Relaxed structures from a DFT study of interstitial O inside the layer in free-standing monolayer 2H-WSe2

They can include metastable forms and reference structures, such as a clean host or a free molecule. Learned potentials proposed many of the starting structures, and made any amorphous part.

A slab (OSe72W36, charge -2), relaxed in r2SCAN+rVV10:
109
Lattice="19.7951 0 0 -9.8975 17.143 0 0 0 19" pbc="T T F"
Se 0.001 1.915 7.788
Se 6.609 1.905 7.822
Se 9.898 1.904 7.833
Se 13.186 1.904 7.822
Se -1.649 4.78 7.833
Se 1.65 4.779 7.834
Se 4.948 4.769 7.839
Se 8.25 4.758 7.841
Se 11.546 4.758 7.841
Se 14.848 4.768 7.84
Se -3.294 7.622 7.828
Se 0 7.625 7.832
Se 3.294 7.622 7.828
Se 6.598 7.617 7.841
Se 9.898 7.603 7.822
Se 13.198 7.617 7.841
Se -4.948 10.476 7.843
Se -1.649 10.48 7.838
Se 1.649 10.48 7.838
Se 4.949 10.476 7.843
Se 8.235 10.452 7.833
Se 11.561 10.452 7.834
Se 9.898 13.201 7.793
Se -6.6 13.315 7.786
Se 0 13.321 7.811
Se 6.6 13.315 7.787
Se -4.914 16.187 7.846
Se -1.639 16.195 7.83
Se 1.64 16.195 7.831
Se 4.916 16.188 7.844
Se -8.142 16.263 7.791
Se 8.144 16.263 7.792
Se 3.301 1.941 7.851
Se 16.495 1.941 7.851
Se -3.293 13.348 7.854
Se 3.294 13.348 7.854
W 3.361 0.033 9.5
W 6.63 0.015 9.5
W 9.897 0.002 9.5
W 13.168 0.015 9.5
W 16.433 0.033 9.5
W 0.001 0.085 9.5
W 8.244 2.844 9.5
W 11.552 2.844 9.5
W -1.591 2.872 9.5
W 1.593 2.871 9.5
W 4.984 2.866 9.5
W 14.812 2.864 9.5
W -3.295 5.729 9.5
W 0 5.726 9.5
W 3.297 5.73 9.5
W 6.596 5.712 9.5
W 9.898 5.719 9.5
W 13.199 5.713 9.5
W -4.933 8.566 9.5
W -1.653 8.569 9.5
W 1.654 8.569 9.5
W 4.933 8.564 9.5
W 8.267 8.554 9.5
W 11.529 8.553 9.5
W 9.897 11.349 9.5
W -6.601 11.446 9.5
W -3.297 11.43 9.5
W 0 11.439 9.5
W 3.297 11.43 9.5
W 6.602 11.445 9.5
W -8.175 14.238 9.5
W 8.177 14.238 9.5
W -5 14.261 9.5
W -1.601 14.293 9.5
W 1.602 14.291 9.5
W 4.998 14.264 9.5
O 9.899 15.233 9.499
Se 3.301 1.941 11.149
Se 16.495 1.941 11.149
Se -3.293 13.348 11.146
Se 3.294 13.348 11.146
Se 0.001 1.915 11.212
Se 6.609 1.905 11.179
Se 9.898 1.904 11.168
Se 13.186 1.904 11.179
Se -1.649 4.78 11.167
Se 1.65 4.779 11.166
Se 4.948 4.769 11.161
Se 8.25 4.758 11.16
Se 11.546 4.758 11.16
Se 14.848 4.768 11.161
Se -3.294 7.622 11.172
Se 0.001 7.626 11.169
Se 3.294 7.622 11.172
Se 6.598 7.617 11.159
Se 9.898 7.603 11.179
Se 13.198 7.617 11.16
Se -4.948 10.476 11.157
Se -1.649 10.48 11.162
Se 1.649 10.48 11.162
Se 4.949 10.476 11.156
Se 8.235 10.452 11.167
Se 11.561 10.452 11.166
Se 9.898 13.201 11.206
Se -6.6 13.315 11.214
Se 0 13.321 11.189
Se 6.6 13.315 11.212
Se -4.915 16.187 11.154
Se -1.639 16.195 11.17
Se 1.64 16.195 11.169
Se 4.916 16.188 11.156
Se -8.143 16.263 11.208
Se 8.144 16.263 11.207

A slab (OSe72W36, charge -2, net moment 2 μB), relaxed in r2SCAN+rVV10:
109
Lattice="19.7951 0 0 -9.8975 17.143 0 0 0 19" pbc="T T F"
Se 0.004 1.917 7.788
Se 3.313 1.937 7.843
Se 6.608 1.915 7.824
Se 9.899 1.911 7.841
Se 13.189 1.915 7.822
Se 16.484 1.935 7.842
Se -1.654 4.764 7.845
Se 1.654 4.767 7.844
Se 4.953 4.772 7.835
Se 8.251 4.766 7.839
Se 11.546 4.765 7.837
Se 14.844 4.77 7.837
Se -3.293 7.625 7.824
Se 0 7.622 7.838
Se 3.293 7.623 7.825
Se 6.595 7.619 7.84
Se 9.899 7.612 7.821
Se 13.2 7.619 7.839
Se -4.949 10.474 7.844
Se -1.647 10.477 7.837
Se 1.646 10.476 7.835
Se 4.945 10.472 7.842
Se 8.226 10.456 7.842
Se 11.568 10.457 7.843
Se 9.897 13.21 7.796
Se -6.585 13.338 7.791
Se -3.291 13.334 7.841
Se -0.001 13.331 7.826
Se 3.29 13.333 7.841
Se 6.586 13.334 7.796
Se -4.915 16.188 7.843
Se -1.642 16.192 7.836
Se 1.646 16.192 7.839
Se 4.917 16.187 7.841
Se -8.132 16.259 7.79
Se 8.136 16.257 7.794
W 3.361 0.038 9.5
W 6.622 0.024 9.5
W 9.897 0 9.5
W 13.181 0.026 9.5
W 16.428 0.039 9.5
W 0.007 0.089 9.5
W -1.614 2.844 9.5
W 1.618 2.85 9.5
W 4.978 2.873 9.5
W 8.24 2.858 9.5
W 11.558 2.859 9.5
W 14.819 2.868 9.5
W -3.305 5.739 9.5
W -0.001 5.717 9.5
W 3.308 5.736 9.5
W 6.597 5.716 9.5
W 9.9 5.728 9.5
W 13.195 5.715 9.5
W 8.26 8.549 9.5
W 11.536 8.548 9.5
W -4.93 8.559 9.5
W -1.658 8.569 9.5
W 1.658 8.57 9.5
W 4.93 8.56 9.5
W -3.296 11.426 9.5
W 0.001 11.439 9.5
W 3.289 11.424 9.5
W 9.896 11.352 9.5
W -6.587 11.472 9.5
W 6.585 11.466 9.5
W -8.17 14.255 9.5
W -4.967 14.264 9.5
W -1.632 14.285 9.5
W 1.631 14.28 9.5
W 4.966 14.263 9.5
W 8.174 14.251 9.5
O 9.901 15.246 9.5
Se 0.004 1.917 11.212
Se 3.313 1.938 11.157
Se 6.608 1.915 11.175
Se 9.899 1.911 11.159
Se 13.189 1.915 11.178
Se 16.484 1.935 11.158
Se -1.654 4.764 11.154
Se 1.654 4.768 11.156
Se 4.953 4.772 11.165
Se 8.251 4.766 11.161
Se 11.546 4.765 11.163
Se 14.844 4.77 11.163
Se -3.292 7.625 11.176
Se 0 7.622 11.161
Se 3.293 7.623 11.175
Se 6.595 7.619 11.16
Se 9.899 7.612 11.179
Se 13.2 7.619 11.161
Se -4.948 10.474 11.156
Se -1.647 10.477 11.163
Se 1.646 10.476 11.165
Se 4.944 10.472 11.158
Se 8.226 10.456 11.158
Se 11.568 10.457 11.157
Se 9.897 13.21 11.205
Se -6.585 13.338 11.209
Se -3.291 13.334 11.159
Se -0.001 13.331 11.174
Se 3.29 13.333 11.159
Se 6.586 13.334 11.204
Se -4.915 16.188 11.157
Se -1.642 16.192 11.163
Se 1.645 16.192 11.161
Se 4.917 16.187 11.159
Se -8.132 16.259 11.21
Se 8.136 16.257 11.207

A slab (OSe72W36, charge -2), relaxed in HSE06:
109
Lattice="19.7233 0 0 -9.8616 17.0809 0 0 0 19" pbc="T T F"
Se 0.006 1.932 7.796
Se 3.301 1.917 7.84
Se 6.579 1.901 7.842
Se 9.864 1.904 7.835
Se 13.148 1.901 7.841
Se 16.418 1.916 7.828
Se 8.224 4.742 7.834
Se 11.501 4.742 7.832
Se 1.64 4.754 7.843
Se 4.932 4.755 7.835
Se 14.794 4.752 7.835
Se -3.282 7.593 7.836
Se 0 7.606 7.826
Se 3.284 7.593 7.837
Se 6.566 7.587 7.837
Se 9.864 7.587 7.841
Se 13.157 7.585 7.839
Se -4.924 10.438 7.847
Se -1.629 10.43 7.826
Se 1.628 10.429 7.822
Se 4.922 10.435 7.843
Se 8.204 10.416 7.837
Se 11.516 10.416 7.836
Se 9.858 13.186 7.806
Se -6.542 13.272 7.805
Se -3.283 13.277 7.846
Se 0.001 13.28 7.837
Se 3.282 13.275 7.847
Se 6.542 13.269 7.804
Se -4.901 16.134 7.831
Se -1.634 16.127 7.838
Se 1.638 16.127 7.837
Se 4.909 16.136 7.834
Se -8.128 16.183 7.804
Se 8.133 16.182 7.805
Se -1.64 4.744 7.851
W 3.343 0.021 9.5
W 9.864 0.005 9.5
W 16.384 0.035 9.5
W 0.007 0.113 9.5
W -1.629 2.829 9.5
W 1.624 2.853 9.5
W 4.939 2.868 9.5
W 8.224 2.85 9.5
W 11.502 2.854 9.5
W 14.789 2.865 9.5
W -3.29 5.703 9.5
W 0.004 5.726 9.5
W 3.287 5.7 9.5
W 6.58 5.689 9.5
W 9.864 5.688 9.5
W 13.142 5.683 9.5
W -4.92 8.536 9.5
W -1.636 8.544 9.5
W 1.636 8.548 9.5
W 4.922 8.537 9.5
W 8.207 8.526 9.5
W 11.516 8.528 9.5
W 9.861 11.323 9.5
W -6.57 11.405 9.5
W -3.257 11.366 9.5
W 0.002 11.378 9.5
W 3.254 11.36 9.5
W 6.562 11.402 9.5
W -8.128 14.189 9.5
W -4.937 14.229 9.5
W -1.636 14.229 9.5
W 1.636 14.229 9.5
W 4.94 14.224 9.5
W 8.124 14.18 9.5
O 9.861 15.188 9.5
W -3.268 17.078 9.5
W 3.272 17.078 9.5
Se -1.64 4.745 11.149
Se 0.006 1.932 11.204
Se 3.301 1.917 11.16
Se 6.579 1.901 11.158
Se 9.864 1.904 11.165
Se 13.148 1.901 11.159
Se 16.418 1.916 11.172
Se 8.224 4.742 11.165
Se 11.501 4.742 11.168
Se 1.64 4.754 11.157
Se 4.932 4.755 11.164
Se 14.794 4.752 11.165
Se -3.282 7.593 11.164
Se 0 7.606 11.174
Se 3.284 7.593 11.163
Se 6.566 7.587 11.163
Se 9.863 7.587 11.159
Se 13.157 7.585 11.161
Se -4.924 10.438 11.153
Se -1.629 10.43 11.174
Se 1.628 10.429 11.178
Se 4.922 10.435 11.157
Se 8.204 10.415 11.164
Se 11.516 10.416 11.165
Se 9.859 13.186 11.194
Se -6.542 13.272 11.196
Se -3.283 13.277 11.154
Se 0.001 13.28 11.163
Se 3.282 13.275 11.153
Se 6.542 13.268 11.196
Se -4.901 16.134 11.169
Se -1.634 16.127 11.162
Se 1.638 16.127 11.163
Se 4.909 16.136 11.166
Se -8.128 16.183 11.197
Se 8.133 16.182 11.196

A slab (OSe72W36, charge -2), relaxed in HSE06:
109
Lattice="19.7233 0 0 -9.8616 17.0809 0 0 0 19" pbc="T T F"
Se -0.004 1.845 7.626
Se 6.588 1.9 7.825
Se 9.862 1.9 7.838
Se 13.136 1.9 7.826
Se 8.226 4.746 7.838
Se 11.499 4.746 7.838
Se 4.957 4.766 7.828
Se 14.769 4.764 7.829
Se -3.276 7.586 7.828
Se 0.001 7.563 7.837
Se 3.277 7.588 7.826
Se 6.572 7.595 7.838
Se 9.862 7.592 7.839
Se 13.152 7.594 7.839
Se -4.923 10.433 7.844
Se -1.639 10.429 7.84
Se 1.639 10.429 7.84
Se 4.924 10.433 7.844
Se 8.203 10.427 7.841
Se 11.521 10.427 7.842
Se 9.862 13.182 7.807
Se -6.55 13.283 7.813
Se -3.279 13.285 7.842
Se 0 13.279 7.836
Se 3.279 13.285 7.842
Se 6.55 13.283 7.813
Se -4.906 16.145 7.839
Se -1.636 16.131 7.838
Se 1.635 16.131 7.838
Se 4.904 16.143 7.839
Se -8.107 16.2 7.808
Se 8.106 16.2 7.808
Se 3.272 1.97 7.882
Se 16.45 1.967 7.881
Se -1.656 4.712 7.862
Se 1.659 4.71 7.865
W 3.348 0.046 9.5
W 6.594 0.007 9.499
W 9.861 0.002 9.499
W 13.128 0.007 9.5
W 16.374 0.044 9.5
W -0.002 0.16 9.5
W -1.434 2.749 9.5
W 1.424 2.745 9.5
W 8.22 2.842 9.499
W 11.503 2.842 9.499
W 4.999 2.898 9.499
W 14.728 2.896 9.5
W 0.001 5.678 9.5
W 3.344 5.713 9.499
W 6.587 5.7 9.499
W 9.862 5.696 9.499
W 13.138 5.699 9.5
W 16.384 5.709 9.5
W -4.914 8.531 9.5
W -1.638 8.528 9.499
W 1.64 8.527 9.499
W 4.914 8.531 9.499
W 8.214 8.537 9.5
W 11.51 8.537 9.5
W 9.862 11.333 9.5
W -6.562 11.402 9.5
W -3.28 11.384 9.5
W 0 11.384 9.499
W 3.28 11.384 9.499
W 6.563 11.402 9.5
W -8.147 14.212 9.5
W -4.928 14.232 9.5
W -1.633 14.234 9.499
W 1.633 14.233 9.499
W 4.928 14.231 9.5
W 8.147 14.211 9.5
O 9.861 15.218 9.501
Se 3.272 1.971 11.117
Se 16.45 1.967 11.119
Se -1.656 4.712 11.137
Se 1.66 4.71 11.134
Se 6.588 1.901 11.174
Se 9.861 1.9 11.161
Se 13.136 1.9 11.173
Se 8.226 4.746 11.161
Se 11.498 4.746 11.161
Se 4.957 4.766 11.17
Se 14.769 4.764 11.17
Se -3.276 7.586 11.171
Se 0.001 7.564 11.162
Se 3.277 7.588 11.173
Se 6.572 7.595 11.161
Se 9.862 7.592 11.16
Se 13.152 7.594 11.161
Se -4.922 10.433 11.156
Se -1.639 10.429 11.159
Se 1.639 10.429 11.158
Se 4.923 10.433 11.155
Se 8.203 10.426 11.158
Se 11.521 10.426 11.158
Se 9.862 13.181 11.194
Se -6.549 13.283 11.187
Se -3.279 13.285 11.157
Se 0 13.279 11.163
Se 3.279 13.285 11.157
Se 6.549 13.282 11.187
Se -4.905 16.145 11.16
Se -1.636 16.131 11.161
Se 1.635 16.131 11.161
Se 4.904 16.143 11.16
Se -8.106 16.201 11.193
Se 8.105 16.2 11.192
Se -0.004 1.846 11.374

A slab (OSe72W36), relaxed in rev-vdW-DF2:
109
Lattice="19.8263 0 0 -9.9132 17.1701 0 0 0 19" pbc="T T F"
Se 0 1.933 7.786
Se 3.319 1.935 7.819
Se 6.616 1.911 7.818
Se 9.914 1.909 7.818
Se 13.212 1.912 7.819
Se 16.508 1.937 7.819
Se -1.654 4.777 7.822
Se 1.653 4.776 7.82
Se 4.96 4.779 7.814
Se 8.263 4.769 7.817
Se 11.565 4.769 7.818
Se 14.867 4.78 7.816
Se -3.301 7.634 7.819
Se -0.001 7.634 7.817
Se 3.3 7.633 7.816
Se 6.602 7.624 7.813
Se 9.914 7.624 7.819
Se 13.225 7.624 7.817
Se -4.952 10.488 7.823
Se -1.651 10.492 7.818
Se 1.65 10.492 7.816
Se 4.951 10.489 7.819
Se 8.244 10.467 7.818
Se 11.583 10.467 7.819
Se 9.914 13.227 7.782
Se -6.587 13.342 7.788
Se 6.587 13.343 7.784
Se -3.298 13.352 7.822
Se 0 13.351 7.817
Se 3.298 13.353 7.82
Se -4.925 16.215 7.819
Se -1.642 16.214 7.815
Se 1.643 16.214 7.815
Se 4.925 16.216 7.818
Se -8.148 16.28 7.783
Se 8.152 16.281 7.782
W 3.369 0.037 9.501
W 6.631 0.001 9.5
W 9.914 0.001 9.5
W 13.197 0.001 9.5
W 16.458 0.037 9.499
W 0.001 0.087 9.499
W -1.64 2.865 9.5
W 1.641 2.865 9.499
W 4.968 2.88 9.499
W 8.265 2.864 9.5
W 11.562 2.864 9.5
W 14.86 2.88 9.501
W -3.309 5.729 9.502
W 0 5.73 9.5
W 3.309 5.729 9.498
W 6.61 5.723 9.498
W 9.913 5.72 9.5
W 13.217 5.723 9.501
W -4.954 8.579 9.502
W -1.651 8.586 9.501
W 1.65 8.586 9.499
W 4.954 8.579 9.498
W 8.25 8.567 9.498
W 11.575 8.567 9.501
W -3.299 11.444 9.501
W 0 11.445 9.5
W 3.299 11.444 9.499
W 9.913 11.373 9.499
W -6.601 11.455 9.501
W 6.6 11.456 9.498
W -8.186 14.265 9.5
W -4.959 14.297 9.501
W -1.645 14.309 9.5
W 1.645 14.31 9.5
W 4.96 14.298 9.499
W 8.186 14.266 9.498
O 9.914 15.263 9.499
Se 0.001 1.932 11.213
Se 3.319 1.937 11.18
Se 6.616 1.912 11.181
Se 9.914 1.909 11.182
Se 13.211 1.912 11.181
Se 16.508 1.935 11.181
Se -1.653 4.776 11.179
Se 1.655 4.776 11.178
Se 4.96 4.78 11.184
Se 8.262 4.769 11.182
Se 11.564 4.769 11.183
Se 14.867 4.779 11.186
Se -3.301 7.633 11.185
Se 0.001 7.634 11.183
Se 3.301 7.633 11.181
Se 6.602 7.624 11.183
Se 9.912 7.624 11.181
Se 13.224 7.624 11.186
Se -4.952 10.489 11.18
Se -1.65 10.492 11.184
Se 1.651 10.492 11.182
Se 4.952 10.489 11.177
Se 8.243 10.467 11.179
Se 11.581 10.467 11.182
Se 9.912 13.227 11.216
Se -6.587 13.343 11.214
Se 6.588 13.343 11.211
Se -3.298 13.353 11.18
Se 0.001 13.351 11.183
Se 3.299 13.353 11.178
Se -4.924 16.215 11.182
Se -1.642 16.214 11.185
Se 1.643 16.214 11.185
Se 4.926 16.215 11.18
Se -8.149 16.281 11.218
Se 8.151 16.28 11.215

A slab (OSe72W36, charge -1, net moment 1 μB), relaxed in rev-vdW-DF2:
109
Lattice="19.8263 0 0 -9.9132 17.1701 0 0 0 19" pbc="T T F"
Se 0.001 1.938 7.785
Se 3.318 1.933 7.818
Se 6.614 1.912 7.82
Se 9.913 1.913 7.815
Se 13.212 1.912 7.82
Se 16.507 1.933 7.817
Se -1.652 4.777 7.824
Se 1.651 4.778 7.823
Se 4.958 4.78 7.817
Se 8.264 4.768 7.815
Se 11.561 4.768 7.815
Se 14.868 4.78 7.817
Se -3.3 7.634 7.817
Se 0 7.641 7.811
Se 3.3 7.634 7.818
Se 6.601 7.626 7.817
Se 9.913 7.626 7.82
Se 13.225 7.626 7.817
Se -4.95 10.491 7.823
Se -1.644 10.489 7.811
Se 1.643 10.489 7.811
Se 4.949 10.491 7.823
Se 8.246 10.469 7.817
Se 11.579 10.47 7.817
Se 9.912 13.241 7.781
Se -6.583 13.341 7.785
Se 6.582 13.34 7.785
Se -3.299 13.35 7.823
Se 0 13.35 7.817
Se 3.297 13.35 7.823
Se -4.928 16.217 7.817
Se -1.643 16.213 7.817
Se 1.643 16.213 7.817
Se 4.928 16.216 7.818
Se -8.161 16.274 7.781
Se 8.161 16.275 7.781
W 3.362 0.033 9.5
W 6.628 -0.001 9.5
W 9.913 0.006 9.5
W 13.198 -0.001 9.5
W 16.464 0.035 9.5
W 0 0.097 9.5
W -1.64 2.862 9.5
W 1.639 2.865 9.5
W 4.965 2.88 9.5
W 8.266 2.865 9.5
W 11.56 2.866 9.5
W 14.861 2.88 9.5
W -3.306 5.732 9.5
W 0 5.746 9.5
W 3.305 5.731 9.5
W 6.613 5.721 9.5
W 9.913 5.719 9.5
W 13.212 5.721 9.5
W -4.951 8.581 9.5
W -1.647 8.589 9.5
W 1.646 8.589 9.5
W 4.95 8.581 9.5
W 8.25 8.57 9.5
W 11.576 8.57 9.5
W -3.286 11.437 9.5
W 0 11.441 9.5
W 3.284 11.436 9.5
W 9.912 11.381 9.5
W -6.601 11.459 9.5
W 6.601 11.458 9.5
W -8.177 14.261 9.5
W -4.961 14.298 9.5
W -1.646 14.306 9.5
W 1.645 14.306 9.5
W 4.961 14.296 9.5
W 8.176 14.26 9.5
O 9.912 15.263 9.5
Se 0.001 1.938 11.215
Se 3.318 1.933 11.183
Se 6.614 1.912 11.18
Se 9.913 1.913 11.185
Se 13.212 1.912 11.18
Se 16.507 1.933 11.184
Se -1.652 4.777 11.177
Se 1.651 4.778 11.177
Se 4.958 4.78 11.184
Se 8.264 4.768 11.185
Se 11.561 4.768 11.185
Se 14.868 4.78 11.184
Se -3.3 7.634 11.183
Se 0 7.641 11.189
Se 3.3 7.634 11.183
Se 6.601 7.626 11.184
Se 9.913 7.626 11.18
Se 13.225 7.626 11.183
Se -4.95 10.491 11.177
Se -1.644 10.489 11.19
Se 1.643 10.489 11.19
Se 4.949 10.491 11.177
Se 8.246 10.469 11.183
Se 11.579 10.47 11.183
Se 9.912 13.241 11.219
Se -6.583 13.341 11.215
Se 6.582 13.34 11.215
Se -3.299 13.35 11.177
Se 0 13.35 11.183
Se 3.298 13.35 11.177
Se -4.928 16.217 11.183
Se -1.643 16.213 11.184
Se 1.643 16.213 11.184
Se 4.928 16.216 11.182
Se -8.161 16.274 11.219
Se 8.161 16.274 11.219

A slab (OSe72W36, charge -2), relaxed in rev-vdW-DF2:
109
Lattice="19.8263 0 0 -9.9132 17.1701 0 0 0 19" pbc="T T F"
Se 0.005 1.938 7.781
Se 3.317 1.932 7.823
Se 6.615 1.912 7.821
Se 9.916 1.919 7.809
Se 13.214 1.912 7.82
Se 16.501 1.929 7.805
Se -1.647 4.771 7.832
Se 1.648 4.782 7.82
Se 4.958 4.784 7.817
Se 8.27 4.765 7.811
Se 11.557 4.765 7.804
Se 14.871 4.778 7.817
Se -3.299 7.634 7.816
Se 3.3 7.635 7.817
Se 6.598 7.627 7.815
Se 9.915 7.625 7.82
Se 13.226 7.623 7.821
Se 0.001 7.652 7.8
Se -4.95 10.497 7.828
Se -1.635 10.484 7.803
Se 1.634 10.484 7.795
Se 4.945 10.491 7.822
Se 8.246 10.469 7.819
Se 11.576 10.468 7.814
Se 9.91 13.248 7.779
Se -6.583 13.343 7.784
Se -3.302 13.349 7.823
Se 0.001 13.349 7.817
Se 3.3 13.345 7.828
Se 6.582 13.339 7.783
Se -4.926 16.218 7.813
Se -1.64 16.212 7.819
Se 1.645 16.212 7.817
Se 4.933 16.222 7.815
Se -8.167 16.272 7.777
Se 8.17 16.271 7.779
W 3.358 0.022 9.5
W 6.629 -0.001 9.5
W 9.918 0.016 9.5
W 16.468 0.041 9.5
W 0.007 0.104 9.5
W 18.179 2.84 9.5
W 1.633 2.873 9.5
W 4.968 2.884 9.5
W 8.27 2.864 9.5
W 11.558 2.873 9.5
W 14.865 2.878 9.5
W -3.304 5.736 9.5
W 3.299 5.731 9.5
W 6.619 5.723 9.5
W 9.918 5.714 9.5
W 13.202 5.708 9.5
W 0.008 5.766 9.5
W -4.945 8.584 9.5
W -1.642 8.588 9.5
W 1.64 8.598 9.5
W 4.949 8.585 9.5
W 8.247 8.566 9.5
W 11.575 8.572 9.5
W -3.271 11.433 9.5
W 0.005 11.434 9.5
W 3.265 11.418 9.5
W 9.915 11.385 9.5
W -6.613 11.462 9.5
W 6.596 11.46 9.5
W -8.178 14.267 9.5
W -4.964 14.304 9.5
W -1.649 14.299 9.5
W 1.644 14.303 9.5
W 4.969 14.301 9.5
W 8.171 14.255 9.5
O 9.911 15.265 9.5
W 3.286 17.168 9.5
Se 0.005 1.938 11.219
Se 3.317 1.932 11.177
Se 6.615 1.912 11.178
Se 9.916 1.919 11.191
Se 13.214 1.912 11.18
Se 16.501 1.929 11.194
Se -1.647 4.771 11.167
Se 1.648 4.782 11.179
Se 4.958 4.784 11.182
Se 8.27 4.765 11.189
Se 11.557 4.765 11.195
Se 14.87 4.778 11.183
Se -3.299 7.634 11.183
Se 3.3 7.635 11.182
Se 6.598 7.627 11.185
Se 9.915 7.625 11.179
Se 13.226 7.622 11.179
Se 0.001 7.652 11.2
Se -4.95 10.497 11.172
Se -1.635 10.484 11.197
Se 1.634 10.484 11.204
Se 4.945 10.491 11.178
Se 8.246 10.468 11.181
Se 11.576 10.468 11.186
Se 9.91 13.248 11.221
Se -6.583 13.343 11.216
Se -3.302 13.349 11.177
Se 0.001 13.349 11.182
Se 3.299 13.345 11.172
Se 6.582 13.339 11.217
Se -4.926 16.218 11.187
Se -1.639 16.212 11.18
Se 1.645 16.212 11.183
Se 4.933 16.222 11.185
Se -8.167 16.272 11.223
Se 8.17 16.271 11.221
